Relaxed surfaces of CaTi4O9 (P4/n)

Miller indices refer to the conventional cell with roughly a = 8.5 Å, c = 5.2 Å. A slab's termination, or an adsorbate's site, needn't be the most stable one. Unless it was free, the lattice is the bulk crystal's, which may come from another functional.

A (001) slab (6 Ca, 54 O and 24 Ti atoms), relaxed in r2SCAN+rVV10:
84
Lattice="8.377 0 0 0 8.377 0 0 0 30.6311" pbc="T T F"
Ca 2.094 2.094 7.619
O 1.41 0.013 8.284
O 4.175 1.41 8.284
O 0.013 2.779 8.284
O 2.779 4.175 8.284
Ti 4.507 1.31 9.928
Ti 8.059 2.878 9.928
Ti 2.878 4.507 9.928
Ti 1.31 8.059 9.928
O 6.283 2.094 10.549
O 7.172 4.523 10.544
O 4.523 5.393 10.544
O 2.094 6.283 10.549
O 8.042 7.172 10.544
O 5.393 8.042 10.544
O 2.968 0.362 10.632
O 0.362 1.221 10.632
O 3.826 2.968 10.632
O 1.221 3.826 10.632
Ti 7.052 0.289 11.279
Ti 5.514 3.899 11.279
Ti 0.289 5.514 11.279
Ti 3.899 7.052 11.279
Ca 2.094 2.094 12.17
O 6.888 0.017 12.919
O 5.678 4.172 12.919
O 0.017 5.678 12.919
O 4.172 6.888 12.919
O 4.247 1.467 12.958
O 8.318 2.721 12.958
O 2.721 4.247 12.958
O 1.467 8.318 12.958
Ca 6.283 6.283 13.792
Ti 4.529 1.301 14.593
Ti 8.037 2.887 14.593
Ti 2.887 4.529 14.593
Ti 1.301 8.037 14.593
O 2.966 0.365 15.3
O 0.365 1.222 15.3
O 6.283 2.094 15.316
O 3.823 2.966 15.3
O 1.222 3.823 15.3
O 7.155 4.554 15.331
O 4.554 5.411 15.331
O 2.094 6.283 15.316
O 8.012 7.155 15.331
O 5.411 8.012 15.331
Ti 7.076 0.34 16.038
Ti 5.49 3.848 16.038
Ti 0.34 5.49 16.038
Ti 3.848 7.076 16.038
Ca 2.094 2.094 16.839
O 6.91 0.059 17.673
O 4.205 1.489 17.712
O 8.36 2.699 17.712
O 5.656 4.13 17.673
O 2.699 4.205 17.712
O 0.059 5.656 17.673
O 4.13 6.91 17.673
O 1.489 8.36 17.712
Ca 6.283 6.283 18.461
Ti 4.478 1.325 19.352
Ti 8.088 2.863 19.352
Ti 2.863 4.478 19.352
Ti 1.325 8.088 19.352
O 7.156 4.551 19.999
O 4.551 5.409 19.999
O 8.014 7.156 19.999
O 5.409 8.014 19.999
O 2.984 0.335 20.087
O 0.335 1.205 20.087
O 6.283 2.094 20.082
O 3.853 2.984 20.087
O 1.205 3.853 20.087
O 2.094 6.283 20.082
Ti 7.067 0.318 20.704
Ti 5.499 3.87 20.704
Ti 0.318 5.499 20.704
Ti 3.87 7.067 20.704
O 5.598 4.202 22.347
O 8.363 5.598 22.347
O 4.202 6.967 22.347
O 6.967 8.363 22.347
Ca 6.283 6.283 23.012
